Relaxed surfaces of NZr3B4 (R-3m)

Miller indices refer to the conventional cell with roughly a = 3.2 Å, c = 29.4 Å. A slab's termination, or an adsorbate's site, needn't be the most stable one. Unless it was free, the lattice is the bulk crystal's, which may come from another functional.

A (01-18) slab (20 B, 5 N and 15 Zr atoms), relaxed in PBEsol:
40
Lattice="3.1579 0 0 0 12.1766 0 0 0 24.5484" pbc="T T F"
B 1.579 0.967 7.704
B 0 5.446 7.668
N 0 8.978 7.807
Zr 0 2.866 7.92
Zr 1.579 7.395 7.901
Zr 1.579 10.58 8.046
B 1.579 4.825 8.129
B 0 0.374 8.216
B 1.579 3.699 9.681
B 0 11.446 9.769
Zr 1.579 1.191 10.124
Zr 0 5.622 10.057
N 1.579 7.289 10.056
Zr 0 8.941 10.174
B 0 3.118 10.382
B 1.579 10.858 10.46
B 0 2.044 11.886
B 1.579 9.786 11.961
Zr 1.579 3.952 12.213
N 0 5.625 12.274
Zr 1.579 7.297 12.335
Zr 0 11.713 12.274
B 1.579 1.463 12.587
B 0 9.206 12.662
B 1.579 0.391 14.088
B 0 8.131 14.166
Zr 0 2.309 14.375
Zr 1.579 10.058 14.425
N 1.579 3.961 14.493
Zr 0 5.627 14.492
B 0 11.98 14.779
B 1.579 7.551 14.867
B 0 10.875 16.333
B 1.579 6.424 16.42
Zr 1.579 0.67 16.502
Zr 1.579 3.854 16.648
Zr 0 8.384 16.628
N 0 2.271 16.741
B 1.579 10.282 16.844
B 0 5.803 16.88

A (01-15) slab (40 B, 10 N and 30 Zr atoms), relaxed in PBEsol:
80
Lattice="3.1579 0 0 0 21.5275 0 0 0 27.3876" pbc="T T F"
Zr 0 13.182 7.606
B 0 0.243 7.824
B 1.579 11.365 7.762
B 1.579 0.065 8.278
B 0 10.913 8.4
Zr 0 19.532 8.528
Zr 1.579 8.974 8.617
N 1.579 17.951 8.619
N 0 7.365 8.688
Zr 0 16.445 9.029
Zr 1.579 5.843 9.073
B 1.579 14.437 9.137
B 0 3.896 9.206
B 1.579 3.4 9.808
Zr 0 1.446 9.879
B 0 14.028 9.918
B 1.579 20.897 9.985
B 0 10.16 10.138
Zr 1.579 12.11 10.077
B 0 20.493 10.801
B 1.579 9.738 10.936
Zr 1.579 18.53 10.936
Zr 0 7.811 11.019
N 0 16.868 11.14
N 1.579 6.168 11.204
B 1.579 2.59 11.517
Zr 0 4.542 11.521
Zr 1.579 15.219 11.495
B 0 13.312 11.64
B 0 2.149 12.307
Zr 1.579 0.187 12.369
B 1.579 12.887 12.446
Zr 0 10.931 12.536
B 0 19.748 12.47
B 1.579 8.987 12.615
B 1.579 19.329 13.285
Zr 1.579 6.62 13.441
B 0 8.572 13.423
Zr 0 17.364 13.388
N 0 4.973 13.694
N 1.579 15.737 13.694
Zr 1.579 3.326 13.946
B 0 1.375 13.965
Zr 0 14.11 14
B 1.579 12.145 14.103
B 1.579 0.96 14.773
B 0 11.726 14.918
B 1.579 18.587 14.942
Zr 0 20.543 14.851
Zr 1.579 9.76 15.018
B 0 7.797 15.081
B 0 18.162 15.748
Zr 0 5.405 15.867
B 1.579 7.356 15.871
Zr 1.579 16.255 15.893
N 1.579 3.779 16.184
N 0 14.606 16.248
Zr 0 2.136 16.368
B 1.579 0.208 16.451
Zr 1.579 12.944 16.451
B 0 10.981 16.587
Zr 1.579 19.364 17.311
B 0 21.313 17.25
B 1.579 10.577 17.402
Zr 0 8.5 17.508
B 0 17.446 17.469
B 1.579 6.546 17.58
B 0 6.05 18.182
Zr 1.579 4.103 18.315
B 1.579 17.037 18.251
Zr 0 15.029 18.359
N 0 2.581 18.7
Zr 1.579 0.973 18.771
N 1.579 13.523 18.769
Zr 0 11.942 18.86
B 0 20.561 18.987
B 1.579 9.881 19.109
B 0 9.703 19.564
B 1.579 20.109 19.625
Zr 0 18.292 19.782

A (0 1 -1 11) slab (48 B, 12 N and 36 Zr atoms), relaxed in PBEsol:
96
Lattice="6.3158 0 0 1.579 13.9871 0 0 0 26.4395" pbc="T T F"
N 6.317 0.481 7.554
Zr 1.526 1.766 7.919
Zr 4.79 1.764 7.92
B 4.741 4.249 8.027
B 1.572 4.251 8.029
B 3.159 3.604 8.496
B 6.314 3.592 8.47
Zr 3.158 6.067 8.507
Zr 6.314 6.075 8.518
B 3.158 8.616 8.646
B 6.314 8.622 8.645
B 1.579 7.94 9.01
B 4.736 7.94 9.016
Zr 1.578 10.482 9.154
Zr 4.737 10.487 9.16
N 3.165 12.025 9.332
N 6.308 12.023 9.333
Zr 1.58 13.615 9.585
B 3.158 2.217 9.74
Zr 4.734 13.617 9.73
B 6.315 2.255 9.806
B 1.572 1.527 10.331
B 4.744 1.526 10.333
Zr 1.582 4.074 10.441
Zr 4.733 4.073 10.444
B 1.579 6.605 10.378
B 4.736 6.604 10.379
B 3.157 5.923 10.986
B 6.316 5.921 10.988
Zr 3.158 8.445 11.039
Zr 6.315 8.441 11.037
N 1.578 10.076 11.276
N 4.737 10.081 11.276
B 1.576 0.231 11.616
B 4.74 0.23 11.62
Zr 3.156 11.693 11.639
Zr 6.318 11.693 11.638
B 1.578 13.542 12.205
B 4.738 13.545 12.219
Zr 3.156 2.082 12.28
Zr 6.316 2.094 12.306
B 3.157 4.629 12.307
B 6.316 4.629 12.309
B 1.579 3.942 12.914
B 4.737 3.942 12.913
Zr 1.579 6.464 12.912
Zr 4.737 6.465 12.912
N 3.158 8.103 13.218
N 6.316 8.107 13.222
Zr 1.579 9.746 13.527
Zr 4.737 9.745 13.528
B 1.579 12.268 13.525
B 4.737 12.268 13.527
Zr 1.579 0.128 14.134
B 3.158 11.581 14.13
B 6.317 11.581 14.133
Zr 4.738 0.141 14.16
B 1.58 2.668 14.235
B 4.736 2.665 14.221
B 3.155 1.993 14.819
B 6.319 1.992 14.823
Zr 3.156 4.517 14.802
Zr 6.318 4.517 14.801
N 1.58 6.134 15.163
N 4.737 6.129 15.163
Zr 3.159 7.769 15.403
Zr 6.315 7.765 15.401
B 3.158 10.289 15.451
B 6.317 10.287 15.453
Zr 1.576 12.136 15.998
Zr 4.741 12.137 15.995
B 3.151 0.696 16.106
B 6.323 0.696 16.108
B 1.579 9.605 16.062
B 4.738 9.606 16.06
B 3.159 13.955 16.633
B 4.737 0.006 16.7
Zr 4.74 2.593 16.71
Zr 1.578 2.595 16.855
N 3.166 4.187 17.106
N 6.309 4.185 17.108
Zr 1.58 5.728 17.285
Zr 4.737 5.723 17.28
B 1.579 8.27 17.429
B 4.738 8.27 17.424
B 3.159 7.588 17.795
B 6.316 7.594 17.793
Zr 3.16 10.135 17.922
Zr 6.315 10.143 17.933
B 6.315 12.606 17.943
B 3.16 12.618 17.969
B 1.586 11.959 18.41
B 4.733 11.961 18.413
Zr 0.053 0.457 18.52
Zr 3.105 0.458 18.519
N 1.578 1.742 18.885

A (10-14) slab (16 B, 4 N and 12 Zr atoms), relaxed in PBEsol:
32
Lattice="3.1579 0 0 0 10.4105 0 0 0 25.3581" pbc="T T F"
Zr 0 0.101 7.624
B 1.579 1.939 7.872
B 0 2.28 8.575
N 1.579 9.468 8.732
Zr 1.579 4.232 8.864
B 0 6.057 9.192
B 1.579 6.475 9.882
Zr 0 8.499 10.022
Zr 1.579 0.942 10.12
B 0 2.945 10.318
B 1.579 3.235 11.174
Zr 0 5.176 11.442
N 0 10.383 11.393
B 1.579 7.181 11.593
B 0 7.479 12.443
Zr 0 1.911 12.665
Zr 1.579 9.458 12.693
B 1.579 3.889 12.915
B 0 4.187 13.765
Zr 1.579 6.192 13.916
N 1.579 0.986 13.965
B 0 8.134 14.184
B 1.579 8.424 15.04
Zr 0 0.016 15.238
Zr 1.579 2.87 15.336
B 0 4.894 15.477
B 1.579 5.312 16.166
Zr 0 7.136 16.494
N 0 1.9 16.626
B 1.579 9.089 16.783
B 0 9.43 17.486
Zr 1.579 0.857 17.734
